Relaxed structures: I4/mmm In(110) on Pm-3m TbMg(100)

5 cells of In(110) on 4 of TbMg(100), with [1-13] along [010]; the film is strained by +2.5% and +1.5% in the plane and −3.3% along its normal. The learned potential PET-MAD placed the film on the substrate, for up to three pairs of terminations. DFT then relaxed up to 6 Å on each side of the interface, with the rest of the substrate held and the rest of the film rigid, and the same atoms of each slab alone.

The interface (In25Mg16Tb16), relaxed in r2SCAN+rVV10:
57
Lattice="7.577 0 0 0 7.577 0 0 0 38.4" pbc="T T F"
Mg 1.894 1.894 6.949
Mg 5.682 1.894 6.949
Mg 1.894 5.682 6.949
Mg 5.682 5.682 6.949
Tb 3.786 0 8.903
Tb 7.575 0 8.903
Tb 3.786 3.788 8.903
Tb 7.575 3.788 8.903
Mg 1.896 1.894 10.819
Mg 5.684 1.894 10.819
Mg 1.896 5.682 10.819
Mg 5.684 5.682 10.819
Tb 0 0 12.699
Tb 3.788 0 12.699
Tb 0 3.788 12.699
Tb 3.788 3.788 12.699
Mg 1.894 1.894 14.594
Mg 5.683 1.894 14.594
Mg 1.894 5.683 14.594
Mg 5.683 5.683 14.594
Tb 3.784 3.791 16.411
Tb 0.006 3.787 16.523
Tb 0.002 7.575 16.505
Tb 3.79 7.574 16.533
Mg 5.561 2.085 18.447
Mg 2.02 2.077 18.457
Mg 2.013 5.495 18.466
Mg 5.569 5.487 18.451
Tb 7.565 0.005 19.871
Tb 3.807 7.573 20.221
Tb 0 3.778 20.485
Tb 3.798 3.782 20.86
In 1.686 1.513 21.945
In 1.674 6.05 21.945
In 5.916 1.515 21.995
In 5.917 6.045 21.964
In 1.866 3.77 23.889
In 5.708 3.798 23.93
In 3.774 6.082 24.608
In 3.776 1.512 24.667
In 7.555 1.576 25.042
In 0.05 6.007 24.988
In 1.627 0.792 27.605
In 4.658 2.308 27.605
In 0.112 3.823 27.605
In 3.143 5.339 27.605
In 6.174 6.854 27.605
In 3.901 0.028 29.865
In 6.932 1.543 29.865
In 2.386 3.058 29.865
In 5.417 4.574 29.865
In 0.871 6.089 29.865
In 1.628 0.791 32.145
In 4.659 2.306 32.145
In 0.113 3.821 32.145
In 3.144 5.337 32.145
In 6.175 6.852 32.145

The strained slab of I4/mmm In(110) alone (In25), relaxed in r2SCAN+rVV10:
25
Lattice="7.577 0 0 0 7.577 0 0 0 22.4" pbc="T T F"
In 1.629 0.803 6.479
In 4.66 2.318 6.479
In 0.114 3.834 6.479
In 3.144 5.349 6.479
In 6.175 6.864 6.479
In 3.902 0.044 8.864
In 6.933 1.56 8.864
In 2.387 3.075 8.864
In 5.417 4.591 8.864
In 0.871 6.106 8.864
In 1.629 0.802 11.2
In 4.66 2.317 11.2
In 0.114 3.833 11.2
In 3.145 5.348 11.2
In 6.176 6.863 11.2
In 3.903 0.037 13.459
In 6.934 1.552 13.459
In 2.388 3.068 13.459
In 5.419 4.583 13.459
In 0.873 6.098 13.459
In 1.63 0.8 15.74
In 4.661 2.315 15.74
In 0.115 3.831 15.74
In 3.146 5.346 15.74
In 6.176 6.862 15.74

The interface (In25Mg16Tb16), relaxed in r2SCAN+rVV10:
57
Lattice="7.577 0 0 0 7.577 0 0 0 38.4" pbc="T T F"
Tb 3.786 0.002 7.127
Tb 7.574 0.002 7.127
Tb 3.786 3.79 7.127
Tb 7.574 3.79 7.127
Mg 1.894 1.897 8.967
Mg 5.682 1.897 8.967
Mg 1.894 5.685 8.967
Mg 5.682 5.685 8.967
Tb 3.785 0.003 10.869
Tb 7.573 0.003 10.869
Tb 3.785 3.791 10.869
Tb 7.573 3.791 10.869
Mg 1.894 1.894 12.77
Mg 5.683 1.894 12.77
Mg 1.894 5.683 12.77
Mg 5.683 5.683 12.77
Tb 0 0 14.665
Tb 3.788 0 14.665
Tb 0 3.788 14.665
Tb 3.788 3.788 14.665
Mg 1.845 1.932 16.541
Mg 5.719 1.869 16.532
Mg 1.927 5.653 16.549
Mg 5.638 5.717 16.527
Tb 3.75 0.074 18.375
Tb 3.83 3.749 18.375
Tb 7.494 3.848 18.378
Tb 0.024 7.52 18.379
Mg 5.883 1.707 20.348
Mg 1.66 2.071 20.329
Mg 2.111 5.537 20.314
Mg 5.442 5.881 20.361
In 3.944 3.546 21.701
In 7.393 4.047 21.727
In 0.216 7.307 21.697
In 3.556 0.297 21.784
In 1.45 2.058 23.616
In 4.76 5.768 23.832
In 6.324 0.673 24.247
In 1.915 6.56 24.22
In 4.137 2.801 24.671
In 7.329 4.362 24.747
In 3.389 0.656 26.897
In 6.42 2.171 26.897
In 1.873 3.687 26.897
In 4.904 5.202 26.897
In 0.358 6.718 26.897
In 1.117 1.407 29.157
In 4.147 2.922 29.157
In 7.178 4.437 29.157
In 2.632 5.953 29.157
In 5.663 7.468 29.157
In 3.39 0.654 31.438
In 6.421 2.17 31.438
In 1.874 3.685 31.438
In 4.905 5.2 31.438
In 0.359 6.716 31.438
